Relaxed structures from a DFT study of B on C's site at the C core of the basal 90° Shockley partial in SiC (P63mc)

They can include metastable forms and reference structures, such as a clean host or a free molecule. Learned potentials proposed many of the starting structures, and made any amorphous part.

The defect in the dipole's cell (BC447Si448, net moment 1 μB), relaxed in r2SCAN:
896
Lattice="19.5527 -20.1928 -1.5565 17.7566 20.1928 1.5522 0 0 12.3107" pbc="T T T"
C 8.89 -5.49 -0.053
C 17.575 -17.965 -0.015
Si 19.366 -17.342 -0.01
C 19.452 -15.449 -0.011
Si 15.937 -14.795 -0.011
Si 21.241 -14.823 -0.013
C 15.969 -12.904 -0.011
C 21.282 -12.921 -0.014
Si 14.205 -12.274 -0.011
Si 19.511 -12.288 -0.012
Si 24.852 -12.311 -0.021
C 14.204 -10.401 -0.012
C 19.521 -10.395 -0.012
C 24.865 -10.399 -0.015
Si 12.429 -9.789 -0.012
Si 17.743 -9.765 -0.011
Si 23.084 -9.756 -0.013
Si 28.432 -9.762 -0.016
C 12.413 -7.916 -0.017
C 17.722 -7.873 -0.01
C 23.076 -7.845 -0.01
C 28.441 -7.833 -0.009
Si 8.882 -7.344 -0.029
Si 14.173 -7.283 -0.011
Si 19.491 -7.241 -0.009
Si 24.858 -7.199 -0.009
Si 30.234 -7.207 -0.017
C 14.134 -5.407 -0.008
C 19.438 -5.351 -0.008
C 24.829 -5.286 -0.004
C 30.259 -5.289 -0.021
Si 10.648 -4.881 -0.017
Si 5.407 -4.805 -0.02
Si 15.879 -4.749 -0.007
Si 21.203 -4.706 -0.009
Si 32.08 -4.69 -0.012
Si 26.619 -4.618 0.031
C 10.661 -3.049 -0.011
C 5.486 -2.921 -0.019
C 15.782 -2.859 -0.001
C 21.088 -2.811 -0.012
C 32.161 -2.784 -0.017
Si 13.999 -2.256 0
Si 3.78 -2.234 0.005
Si 19.269 -2.197 -0.006
Si 24.642 -2.115 0.012
Si 30.373 -2.108 -0.029
C 13.807 -0.369 0.019
C 4.014 -0.341 0.048
C 19.06 -0.312 -0.004
C 36.004 -0.303 -0.007
C 26.563 -2.684 0.091
Si 5.869 0.245 0.099
Si 12.021 0.225 0.052
Si 27.168 0.538 0.371
Si 9.458 0.184 1.083
C 8.078 -2.982 1.378
Si 25.078 0.536 1.404
C 8.973 2.095 1.406
C 20.226 -17.98 1.532
Si 22.035 -17.362 1.535
C 22.117 -15.465 1.528
C 16.804 -15.432 1.526
Si 23.917 -14.851 1.521
Si 18.582 -14.808 1.526
C 13.325 -12.881 1.528
C 18.622 -12.912 1.526
C 23.952 -12.939 1.52
Si 16.856 -12.281 1.526
Si 22.177 -12.295 1.524
C 11.548 -10.408 1.528
C 16.86 -10.398 1.527
C 22.191 -10.394 1.526
C 27.539 -10.41 1.522
Si 9.772 -9.804 1.525
Si 15.085 -9.776 1.528
Si 20.408 -9.762 1.528
Si 25.76 -9.756 1.524
C 9.765 -7.938 1.514
C 15.064 -7.893 1.527
C 20.392 -7.862 1.529
C 25.762 -7.833 1.529
Si 11.532 -7.324 1.527
Si 16.826 -7.257 1.529
Si 22.168 -7.226 1.529
Si 27.548 -7.189 1.534
C 11.513 -5.463 1.53
C 6.261 -5.442 1.519
C 16.775 -5.371 1.532
C 22.12 -5.331 1.531
C 27.556 -5.268 1.546
Si 8.033 -4.858 1.47
Si 13.248 -4.788 1.53
Si 18.529 -4.726 1.532
Si 23.893 -4.676 1.533
Si 29.384 -4.656 1.532
C 2.885 -2.868 1.541
C 13.177 -2.899 1.54
C 18.416 -2.833 1.534
C 23.777 -2.781 1.535
C 29.453 -2.759 1.533
Si 6.356 -2.33 1.524
Si 11.409 -2.311 1.522
Si 16.615 -2.217 1.541
Si 21.94 -2.174 1.532
Si 33.114 -2.173 1.527
C 1.332 -0.316 1.549
C 21.694 -0.292 1.53
C 33.356 -0.28 1.5
Si 19.896 0.329 1.539
Si 35.156 0.336 1.523
Si 29.923 0.395 1.524
C 3.346 2.195 1.548
C 14.383 2.176 1.547
C 19.726 2.221 1.541
Si 5.175 2.797 1.542
Si 10.754 2.751 1.513
Si 16.155 2.821 1.544
Si 21.469 2.866 1.539
Si 31.855 2.895 1.544
C 5.245 4.698 1.534
C 10.688 4.656 1.529
C 16.068 4.712 1.541
C 21.396 4.751 1.545
C 31.919 4.781 1.543
Si 7.054 5.303 1.509
Si 12.469 5.314 1.538
Si 17.838 5.356 1.542
Si 28.425 5.46 1.548
C 7.076 7.227 1.526
C 12.443 7.225 1.539
C 17.798 7.251 1.543
C 23.118 7.285 1.548
C 28.425 7.324 1.543
Si 10.653 7.851 1.537
Si 16.012 7.87 1.542
Si 21.341 7.89 1.545
Si 26.65 7.918 1.549
C 10.657 9.77 1.541
C 16.006 9.765 1.544
C 21.329 9.768 1.544
C 26.643 9.78 1.541
Si 14.228 10.402 1.543
Si 19.558 10.398 1.544
Si 24.867 10.388 1.542
C 14.25 12.308 1.546
C 19.572 12.289 1.545
C 24.867 12.257 1.538
Si 16.039 12.93 1.546
Si 21.347 12.902 1.543
C 16.094 14.824 1.549
C 21.389 14.784 1.544
Si 17.89 15.45 1.549
Si 27.66 -2.093 1.607
C 11.186 -0.427 1.566
C 16.397 -0.331 1.557
Si 3.137 0.303 1.563
Si 14.576 0.283 1.58
C 30.081 2.289 1.558
C 24.91 2.388 1.551
Si 26.661 2.993 1.602
C 26.664 4.848 1.574
Si 23.146 5.406 1.551
C 18.001 17.347 1.554
Si 16.252 17.995 1.551
C 6.615 -0.487 1.691
C 28.154 -0.239 1.737
B 8.136 -0.472 2.308
Si 8.883 -7.337 3.048
C 8.882 -5.472 3.027
Si 8.842 -2.387 2.962
Si 24.683 -2.119 3.044
C 24.411 -0.236 3
C 30.816 -0.249 3.014
Si 22.555 0.361 3.048
Si 7.939 2.699 2.973
C 7.953 4.631 3.025
C 17.57 -17.964 3.065
Si 19.362 -17.34 3.068
C 19.449 -15.447 3.066
Si 15.948 -14.781 3.066
Si 21.238 -14.822 3.065
C 15.976 -12.896 3.067
C 21.281 -12.92 3.063
Si 14.208 -12.276 3.068
Si 19.51 -12.287 3.065
Si 24.854 -12.313 3.057
C 14.206 -10.404 3.067
C 19.52 -10.395 3.067
C 24.867 -10.4 3.063
Si 12.432 -9.794 3.066
Si 17.742 -9.767 3.067
Si 23.084 -9.757 3.065
Si 28.432 -9.761 3.063
C 12.419 -7.926 3.061
C 17.721 -7.874 3.068
C 23.077 -7.845 3.067
C 28.441 -7.832 3.073
Si 14.175 -7.284 3.065
Si 19.49 -7.242 3.068
Si 24.859 -7.2 3.068
Si 30.234 -7.207 3.075
C 14.136 -5.407 3.066
C 19.436 -5.352 3.071
C 24.832 -5.289 3.069
C 30.261 -5.29 3.084
Si 5.409 -4.809 3.068
Si 10.628 -4.839 3.054
Si 15.877 -4.746 3.071
Si 21.201 -4.708 3.07
Si 32.086 -4.697 3.074
Si 26.622 -4.621 3.075
C 5.496 -2.931 3.075
C 10.598 -2.944 3.062
C 15.774 -2.853 3.077
C 21.082 -2.815 3.07
C 32.18 -2.802 3.078
C 26.572 -2.688 3.078
Si 3.778 -2.241 3.083
Si 13.984 -2.248 3.085
Si 19.266 -2.199 3.073
Si 30.411 -2.112 3.07
C 13.7 -0.368 3.137
C 3.946 -0.345 3.115
C 19.049 -0.315 3.072
C 35.994 -0.302 3.075
Si 5.739 0.244 3.138
Si 0.495 0.322 3.093
Si 17.25 0.311 3.084
Si 32.56 0.361 3.052
C 6.058 2.132 3.068
C 11.662 2.116 3.084
C 17.072 2.205 3.08
C 22.354 2.248 3.081
C 32.707 2.256 3.076
C 27.525 2.378 3.148
Si 13.453 2.78 3.087
Si 18.826 2.844 3.078
Si 24.07 2.931 3.101
Si 34.482 2.871 3.076
Si 29.275 3 3.093
C 13.377 4.679 3.079
C 18.741 4.731 3.08
C 24.03 4.803 3.101
C 29.298 4.852 3.083
Si 9.757 5.273 3.063
Si 15.157 5.334 3.081
Si 20.5 5.375 3.082
Si 25.782 5.447 3.107
Si 31.069 5.437 3.082
C 9.757 7.204 3.074
C 15.121 7.238 3.081
C 20.463 7.264 3.083
C 25.769 7.314 3.092
Si 7.977 7.86 3.068
Si 13.332 7.859 3.081
Si 18.683 7.879 3.082
Si 23.993 7.907 3.087
Si 29.309 7.92 3.083
C 13.331 9.766 3.082
C 18.672 9.767 3.082
C 23.983 9.774 3.081
Si 11.552 10.418 3.08
Si 16.898 10.4 3.082
Si 22.212 10.395 3.082
C 11.568 12.342 3.084
C 16.918 12.298 3.084
C 22.219 12.277 3.081
Si 18.699 12.92 3.084
Si 23.993 12.877 3.076
Si 13.365 12.951 3.084
C 18.752 14.809 3.087
C 13.41 14.851 3.085
Si 20.537 15.431 3.085
Si 15.22 15.467 3.087
C 15.325 17.366 3.088
Si 18.906 17.981 3.094
Si 11.816 0.217 3.175
Si 27.873 0.565 3.443
Si 8.336 0.192 4.332
C 8.058 -3.014 4.523
Si 29.967 0.541 4.472
C 8.799 2.078 4.511
C 20.225 -17.977 4.606
Si 22.031 -17.357 4.609
C 22.115 -15.462 4.602
C 16.802 -15.434 4.605
Si 18.581 -14.809 4.606
Si 23.916 -14.848 4.595
C 13.322 -12.888 4.607
C 18.621 -12.912 4.605
C 23.952 -12.937 4.596
Si 16.856 -12.281 4.606
Si 22.177 -12.295 4.601
C 11.55 -10.409 4.605
C 16.859 -10.397 4.607
C 22.19 -10.394 4.604
C 27.538 -10.411 4.599
Si 9.773 -9.807 4.6
Si 15.084 -9.774 4.606
Si 20.409 -9.761 4.605
Si 25.76 -9.754 4.602
C 9.766 -7.943 4.587
C 15.063 -7.891 4.606
C 20.393 -7.86 4.607
C 25.761 -7.83 4.607
Si 11.531 -7.324 4.593
Si 16.825 -7.256 4.607
Si 22.17 -7.223 4.607
Si 27.544 -7.179 4.612
C 6.257 -5.46 4.6
C 11.512 -5.461 4.588
C 16.774 -5.371 4.609
C 22.127 -5.325 4.608
C 27.534 -5.244 4.625
Si 8.021 -4.875 4.569
Si 13.253 -4.799 4.606
Si 18.528 -4.726 4.61
Si 23.904 -4.669 4.606
Si 29.338 -4.605 4.609
C 2.887 -2.864 4.622
C 13.189 -2.918 4.616
C 18.414 -2.833 4.612
C 23.811 -2.766 4.598
C 29.336 -2.631 4.605
Si 11.424 -2.365 4.636
Si 6.372 -2.298 4.612
Si 16.615 -2.217 4.616
Si 21.952 -2.172 4.602
Si 33.125 -2.174 4.609
C 1.346 -0.316 4.643
C 16.408 -0.331 4.622
C 21.695 -0.292 4.579
C 33.356 -0.282 4.606
Si 14.597 0.286 4.637
Si 19.895 0.329 4.6
Si 35.154 0.338 4.617
Si 25.119 0.388 4.599
C 3.36 2.191 4.635
C 14.399 2.179 4.621
C 19.721 2.221 4.615
C 24.957 2.286 4.632
C 30.138 2.391 4.621
Si 10.684 2.681 4.599
Si 5.197 2.783 4.626
Si 16.162 2.824 4.619
Si 21.463 2.866 4.616
Si 31.889 2.937 4.617
C 10.654 4.617 4.609
C 5.253 4.688 4.615
C 16.072 4.714 4.618
C 21.393 4.753 4.621
C 26.661 4.835 4.649
C 31.939 4.81 4.619
Si 7.062 5.29 4.586
Si 12.452 5.294 4.615
Si 17.84 5.357 4.619
Si 23.14 5.419 4.627
Si 28.425 5.449 4.631
C 7.079 7.219 4.603
C 12.435 7.214 4.617
C 17.799 7.252 4.62
C 23.114 7.293 4.625
C 28.425 7.318 4.624
Si 10.651 7.852 4.613
Si 16.013 7.87 4.619
Si 21.339 7.893 4.622
Si 26.651 7.917 4.627
C 10.657 9.771 4.618
C 16.007 9.765 4.62
C 21.327 9.77 4.62
C 26.643 9.778 4.618
Si 14.229 10.404 4.62
Si 19.557 10.399 4.621
Si 24.868 10.388 4.618
C 14.25 12.311 4.622
C 19.571 12.289 4.622
C 24.868 12.26 4.614
Si 16.039 12.931 4.623
Si 21.346 12.902 4.621
C 16.094 14.825 4.625
C 21.389 14.783 4.623
Si 17.89 15.452 4.626
C 18 17.35 4.632
Si 16.249 17.995 4.629
Si 27.38 -2.064 4.673
C 6.574 -0.406 4.685
Si 3.163 0.3 4.668
Si 26.667 2.974 4.675
C 11.023 -0.538 4.838
C 26.893 -0.232 4.799
C 9.484 -0.561 5.545
Si 8.978 -2.391 5.995
C 17.574 -17.964 6.14
Si 19.365 -17.34 6.145
C 19.451 -15.447 6.144
Si 15.937 -14.794 6.144
Si 21.24 -14.822 6.142
C 15.969 -12.904 6.144
C 21.282 -12.919 6.141
Si 14.205 -12.275 6.144
Si 19.511 -12.287 6.143
Si 24.851 -12.309 6.134
C 14.204 -10.401 6.144
C 19.52 -10.395 6.144
C 24.865 -10.398 6.14
Si 12.429 -9.79 6.143
Si 17.742 -9.765 6.144
Si 23.083 -9.755 6.143
Si 28.432 -9.762 6.139
C 12.413 -7.917 6.14
C 17.722 -7.873 6.145
C 23.076 -7.845 6.145
C 28.441 -7.832 6.146
Si 8.884 -7.355 6.126
Si 14.173 -7.283 6.145
Si 19.491 -7.241 6.146
Si 24.858 -7.198 6.146
Si 30.234 -7.207 6.138
C 8.892 -5.506 6.101
C 14.133 -5.406 6.149
C 19.438 -5.351 6.147
C 30.259 -5.289 6.134
Si 10.648 -4.89 6.142
Si 5.407 -4.811 6.138
Si 15.878 -4.748 6.15
Si 21.203 -4.706 6.146
Si 32.08 -4.69 6.143
C 5.487 -2.926 6.139
C 21.088 -2.81 6.143
C 32.16 -2.784 6.138
Si 19.269 -2.197 6.149
Si 30.373 -2.108 6.126
C 24.234 -0.261 6.103
C 36.003 -0.303 6.15
C 30.638 -0.216 6.079
Si 22.491 0.351 6.128
Si 32.492 0.371 6.124
C 11.691 2.12 6.141
Si 7.951 2.72 6.095
C 7.956 4.644 6.125
Si 9.758 5.281 6.143
Si 7.977 7.861 6.145
C 24.83 -5.286 6.152
Si 26.619 -4.618 6.186
C 10.658 -3.06 6.153
C 15.779 -2.857 6.156
C 26.564 -2.684 6.246
Si 13.995 -2.254 6.16
Si 3.785 -2.237 6.167
Si 24.643 -2.115 6.167
C 13.789 -0.367 6.18
C 4.044 -0.344 6.225
C 19.059 -0.312 6.151
Si 11.994 0.228 6.224
Si 0.49 0.324 6.168
Si 17.246 0.311 6.163
C 6.095 2.14 6.182
C 17.07 2.204 6.16
C 22.346 2.247 6.151
C 32.695 2.257 6.155
C 27.513 2.355 6.227
Si 13.467 2.794 6.151
Si 18.826 2.842 6.157
Si 24.065 2.936 6.154
Si 29.266 2.948 6.176
Si 34.477 2.868 6.157
C 13.382 4.687 6.154
C 18.741 4.73 6.159
C 24.027 4.805 6.159
C 29.292 4.821 6.169
Si 15.16 5.338 6.155
Si 20.501 5.374 6.16
Si 25.782 5.445 6.181
Si 31.062 5.426 6.16
C 9.758 7.209 6.151
C 15.123 7.24 6.157
C 20.463 7.264 6.161
C 25.769 7.312 6.168
Si 13.334 7.859 6.155
Si 18.683 7.879 6.16
Si 23.993 7.905 6.164
Si 29.31 7.921 6.16
C 13.333 9.764 6.157
C 18.672 9.766 6.16
C 23.983 9.773 6.158
Si 11.554 10.413 6.158
Si 16.898 10.4 6.16
Si 22.211 10.392 6.159
C 11.573 12.331 6.162
C 16.918 12.298 6.162
C 22.217 12.272 6.159
Si 13.368 12.948 6.163
Si 18.699 12.92 6.162
Si 23.99 12.868 6.155
C 13.416 14.847 6.167
C 18.752 14.81 6.164
Si 20.537 15.432 6.164
Si 15.223 15.466 6.166
C 15.331 17.364 6.169
Si 18.908 17.981 6.175
Si 5.92 0.244 6.276
Si 27.169 0.539 6.526
Si 9.413 0.205 7.367
C 8.07 -3.03 7.531
Si 8.029 -4.878 7.621
Si 25.078 0.536 7.559
C 8.969 2.096 7.571
C 20.225 -17.978 7.686
Si 22.033 -17.359 7.688
C 22.116 -15.463 7.682
C 16.804 -15.432 7.682
Si 18.582 -14.807 7.681
Si 23.916 -14.849 7.674
C 13.325 -12.882 7.684
C 18.622 -12.911 7.681
C 23.952 -12.938 7.675
Si 16.856 -12.281 7.682
Si 22.177 -12.294 7.68
C 11.549 -10.41 7.683
C 16.86 -10.398 7.682
C 22.19 -10.394 7.682
C 27.539 -10.409 7.677
Si 9.773 -9.806 7.682
Si 15.085 -9.776 7.683
Si 20.408 -9.761 7.683
Si 25.76 -9.755 7.68
C 9.766 -7.942 7.672
C 15.064 -7.894 7.682
C 20.392 -7.862 7.684
C 25.762 -7.832 7.684
Si 11.531 -7.326 7.685
Si 16.826 -7.257 7.684
Si 22.168 -7.225 7.684
Si 27.548 -7.188 7.689
C 6.256 -5.455 7.674
C 11.512 -5.465 7.689
C 16.776 -5.372 7.687
C 22.12 -5.331 7.686
C 27.556 -5.268 7.702
Si 13.245 -4.788 7.687
Si 18.53 -4.726 7.687
Si 23.893 -4.676 7.688
Si 29.383 -4.656 7.687
C 2.885 -2.87 7.697
C 13.173 -2.897 7.698
C 18.417 -2.833 7.688
C 23.777 -2.781 7.69
C 29.453 -2.759 7.688
Si 6.37 -2.358 7.683
Si 11.402 -2.311 7.686
Si 16.616 -2.216 7.695
Si 21.941 -2.174 7.687
Si 33.113 -2.173 7.682
C 11.165 -0.422 7.748
C 1.337 -0.316 7.705
C 16.399 -0.331 7.71
C 21.695 -0.292 7.685
C 33.354 -0.28 7.655
Si 3.144 0.304 7.721
Si 14.58 0.285 7.733
Si 19.896 0.329 7.694
Si 35.154 0.337 7.678
Si 29.923 0.395 7.679
C 3.347 2.196 7.704
C 14.386 2.178 7.702
C 19.726 2.222 7.696
C 30.08 2.289 7.713
C 24.91 2.388 7.707
Si 5.177 2.797 7.697
Si 10.755 2.757 7.669
Si 16.156 2.822 7.699
Si 21.469 2.866 7.694
Si 31.855 2.895 7.699
C 5.245 4.698 7.689
C 10.688 4.66 7.685
C 16.069 4.713 7.696
C 21.396 4.751 7.7
C 26.664 4.848 7.729
C 31.919 4.781 7.698
Si 7.053 5.309 7.662
Si 12.47 5.316 7.693
Si 17.839 5.356 7.697
Si 23.147 5.406 7.706
Si 28.425 5.459 7.704
C 7.076 7.23 7.681
C 12.443 7.226 7.695
C 17.798 7.252 7.698
C 23.118 7.285 7.703
C 28.425 7.324 7.699
Si 10.654 7.853 7.692
Si 16.013 7.87 7.697
Si 21.341 7.889 7.7
Si 26.65 7.917 7.704
C 10.657 9.771 7.696
C 16.006 9.765 7.699
C 21.328 9.767 7.698
C 26.644 9.779 7.696
Si 14.228 10.402 7.698
Si 19.557 10.397 7.699
Si 24.867 10.385 7.697
C 14.25 12.308 7.701
C 19.571 12.288 7.7
C 24.866 12.252 7.693
Si 16.039 12.93 7.701
Si 21.346 12.9 7.698
C 16.094 14.824 7.704
C 21.388 14.782 7.699
Si 17.889 15.45 7.705
C 18 17.346 7.711
Si 16.252 17.995 7.707
Si 27.66 -2.093 7.762
Si 26.661 2.993 7.757
C 6.741 -0.522 7.907
C 28.153 -0.239 7.893
C 8.269 -0.525 8.62
Si 8.808 -2.354 9.07
Si 7.938 2.723 9.125
C 17.57 -17.964 9.22
Si 19.362 -17.34 9.223
C 19.449 -15.447 9.221
Si 15.948 -14.781 9.222
Si 21.238 -14.821 9.22
C 15.976 -12.897 9.222
C 21.281 -12.919 9.219
Si 14.208 -12.277 9.224
Si 19.51 -12.287 9.221
Si 24.854 -12.312 9.212
C 14.206 -10.404 9.223
C 19.52 -10.395 9.222
C 24.866 -10.399 9.218
Si 12.432 -9.794 9.222
Si 17.742 -9.767 9.222
Si 23.084 -9.756 9.22
Si 28.432 -9.761 9.219
C 12.419 -7.926 9.218
C 17.721 -7.874 9.223
C 23.077 -7.845 9.223
C 28.441 -7.832 9.229
Si 8.883 -7.338 9.205
Si 14.175 -7.285 9.22
Si 19.49 -7.242 9.224
Si 24.859 -7.2 9.223
Si 30.234 -7.207 9.23
C 8.879 -5.478 9.183
C 14.137 -5.408 9.22
C 19.437 -5.352 9.226
C 24.832 -5.289 9.224
C 30.261 -5.29 9.239
Si 5.408 -4.816 9.223
Si 10.619 -4.831 9.208
Si 15.878 -4.747 9.226
Si 21.201 -4.708 9.225
Si 32.086 -4.697 9.229
Si 26.622 -4.621 9.231
C 5.494 -2.938 9.23
C 10.576 -2.937 9.213
C 15.778 -2.854 9.231
C 21.083 -2.816 9.225
C 32.18 -2.802 9.233
C 26.572 -2.688 9.234
Si 3.781 -2.246 9.235
Si 13.99 -2.248 9.239
Si 19.268 -2.199 9.228
Si 24.683 -2.119 9.199
Si 30.41 -2.112 9.225
C 19.051 -0.315 9.226
C 35.991 -0.302 9.228
C 24.411 -0.236 9.156
C 30.816 -0.249 9.17
Si 0.492 0.322 9.244
Si 17.254 0.312 9.237
Si 22.555 0.361 9.204
Si 32.559 0.361 9.207
C 6.064 2.132 9.219
C 11.667 2.119 9.238
C 17.073 2.205 9.235
C 22.354 2.248 9.236
C 32.707 2.256 9.231
Si 13.456 2.783 9.242
Si 18.827 2.845 9.233
Si 34.481 2.871 9.231
Si 29.275 3 9.248
C 7.952 4.644 9.179
C 13.378 4.682 9.234
C 18.742 4.732 9.235
C 29.298 4.852 9.238
Si 9.757 5.279 9.219
Si 15.158 5.336 9.236
Si 20.501 5.375 9.238
Si 31.069 5.437 9.237
C 9.757 7.207 9.229
C 15.122 7.239 9.236
C 20.463 7.264 9.238
C 25.769 7.313 9.247
Si 7.977 7.862 9.224
Si 13.333 7.86 9.236
Si 18.683 7.879 9.237
Si 23.993 7.906 9.242
Si 29.31 7.92 9.238
C 13.331 9.767 9.238
C 18.672 9.766 9.237
C 23.983 9.772 9.237
Si 11.552 10.418 9.236
Si 16.898 10.399 9.238
Si 22.21 10.392 9.237
C 11.567 12.342 9.24
C 16.918 12.298 9.24
C 22.216 12.272 9.237
Si 18.698 12.919 9.24
Si 23.989 12.869 9.231
Si 13.365 12.95 9.239
C 18.752 14.808 9.242
C 13.41 14.851 9.24
Si 20.537 15.429 9.241
Si 15.22 15.467 9.242
C 15.324 17.365 9.243
Si 18.907 17.98 9.25
C 13.717 -0.366 9.288
C 3.966 -0.348 9.262
Si 5.762 0.241 9.297
Si 11.845 0.219 9.332
C 27.525 2.378 9.304
Si 24.07 2.931 9.256
C 24.03 4.803 9.256
Si 25.782 5.447 9.263
Si 27.873 0.565 9.598
Si 8.337 0.22 10.43
Si 29.967 0.541 10.628
C 9.765 -7.939 10.745
Si 11.53 -7.321 10.748
C 11.51 -5.456 10.74
Si 8.021 -4.86 10.718
C 8.058 -2.999 10.662
C 21.695 -0.292 10.734
C 8.791 2.085 10.654
Si 7.06 5.294 10.742
C 20.225 -17.978 10.76
Si 22.032 -17.358 10.763
C 22.116 -15.463 10.757
C 16.802 -15.434 10.761
Si 18.582 -14.809 10.761
Si 23.916 -14.849 10.751
C 13.321 -12.888 10.763
C 18.622 -12.913 10.761
C 23.952 -12.938 10.751
Si 16.856 -12.281 10.762
Si 22.177 -12.295 10.757
C 11.549 -10.408 10.76
C 16.86 -10.397 10.762
C 22.19 -10.394 10.759
C 27.538 -10.411 10.754
Si 9.773 -9.805 10.757
Si 15.085 -9.775 10.761
Si 20.409 -9.761 10.761
Si 25.76 -9.755 10.758
C 15.064 -7.891 10.761
C 20.394 -7.86 10.762
C 25.76 -7.831 10.763
Si 16.826 -7.256 10.762
Si 22.17 -7.223 10.762
Si 27.544 -7.179 10.768
C 6.258 -5.457 10.756
C 16.775 -5.372 10.764
C 22.127 -5.325 10.763
C 27.534 -5.244 10.78
Si 13.254 -4.8 10.759
Si 18.529 -4.726 10.765
Si 23.904 -4.669 10.762
Si 29.338 -4.605 10.764
C 2.884 -2.865 10.774
C 13.194 -2.922 10.766
C 18.416 -2.834 10.767
C 23.811 -2.766 10.754
C 29.335 -2.631 10.76
Si 11.431 -2.367 10.775
Si 6.374 -2.294 10.766
Si 16.618 -2.217 10.771
Si 21.952 -2.172 10.758
Si 33.125 -2.174 10.764
Si 27.379 -2.064 10.829
C 6.591 -0.399 10.841
C 1.342 -0.316 10.788
C 16.416 -0.331 10.775
C 33.356 -0.282 10.762
Si 3.155 0.3 10.811
Si 14.611 0.287 10.789
Si 19.894 0.329 10.756
Si 35.153 0.337 10.771
Si 25.118 0.388 10.755
C 3.358 2.191 10.784
C 14.402 2.18 10.775
C 19.721 2.221 10.771
C 24.957 2.286 10.788
C 30.138 2.391 10.777
Si 10.684 2.683 10.75
Si 5.193 2.786 10.778
Si 16.164 2.825 10.774
Si 21.463 2.866 10.772
Si 31.889 2.937 10.773
Si 26.667 2.974 10.831
C 10.654 4.618 10.763
C 5.251 4.69 10.767
C 16.073 4.715 10.774
C 21.393 4.752 10.776
C 26.661 4.835 10.805
C 31.939 4.809 10.774
Si 12.452 5.295 10.77
Si 17.841 5.358 10.775
Si 23.14 5.418 10.783
Si 28.425 5.449 10.787
C 7.079 7.221 10.759
C 12.435 7.215 10.772
C 17.8 7.253 10.776
C 23.114 7.293 10.781
C 28.425 7.317 10.78
Si 10.651 7.853 10.769
Si 16.014 7.871 10.775
Si 21.339 7.892 10.778
Si 26.651 7.916 10.783
C 10.657 9.771 10.773
C 16.007 9.766 10.776
C 21.327 9.769 10.776
C 26.643 9.777 10.774
Si 14.229 10.404 10.776
Si 19.556 10.398 10.777
Si 24.868 10.387 10.774
C 14.25 12.311 10.778
C 19.57 12.288 10.778
C 24.867 12.258 10.77
Si 16.039 12.93 10.778
Si 21.345 12.899 10.776
C 16.093 14.825 10.78
C 21.387 14.78 10.778
Si 17.889 15.451 10.781
C 17.998 17.349 10.786
Si 16.248 17.995 10.784
C 11.067 -0.535 10.957
C 26.893 -0.232 10.954
C 9.542 -0.546 11.588
Si 8.989 -2.361 12.124
C 30.639 -0.216 12.234
Si 7.942 2.717 12.242
C 24.234 -0.261 12.259
Si 0.49 0.323 12.32
Si 17.246 0.311 12.32
Si 22.49 0.351 12.284
Si 32.493 0.371 12.279
C 6.082 2.142 12.331
C 11.692 2.116 12.292
C 17.07 2.204 12.316
C 22.345 2.247 12.307
C 32.695 2.257 12.31
Si 13.468 2.794 12.305
Si 18.826 2.842 12.313
Si 24.065 2.936 12.31
Si 29.266 2.948 12.331
Si 34.478 2.868 12.313
C 7.954 4.641 12.28
C 13.383 4.687 12.309
C 18.741 4.73 12.314
C 24.027 4.805 12.315
C 29.292 4.821 12.324
Si 9.757 5.278 12.299
Si 15.16 5.338 12.311
Si 20.501 5.374 12.316
Si 25.781 5.445 12.337
Si 31.062 5.426 12.315
C 9.758 7.207 12.306
C 15.124 7.24 12.313
C 20.463 7.264 12.317
C 25.769 7.312 12.324
Si 7.977 7.861 12.301
Si 13.334 7.858 12.31
Si 18.683 7.879 12.315
Si 23.993 7.906 12.319
Si 29.309 7.922 12.316
C 13.333 9.764 12.313
C 18.672 9.766 12.316
C 23.983 9.773 12.315
Si 11.554 10.413 12.313
Si 16.898 10.399 12.316
Si 22.211 10.393 12.315
C 11.573 12.331 12.318
C 16.917 12.298 12.317
C 22.217 12.273 12.314
Si 13.368 12.948 12.319
Si 18.698 12.919 12.317
Si 23.991 12.87 12.31
C 13.416 14.847 12.322
C 18.751 14.809 12.319
Si 20.536 15.431 12.319
Si 15.223 15.466 12.321
C 15.331 17.364 12.324
Si 18.906 17.981 12.327
C 27.513 2.355 12.382
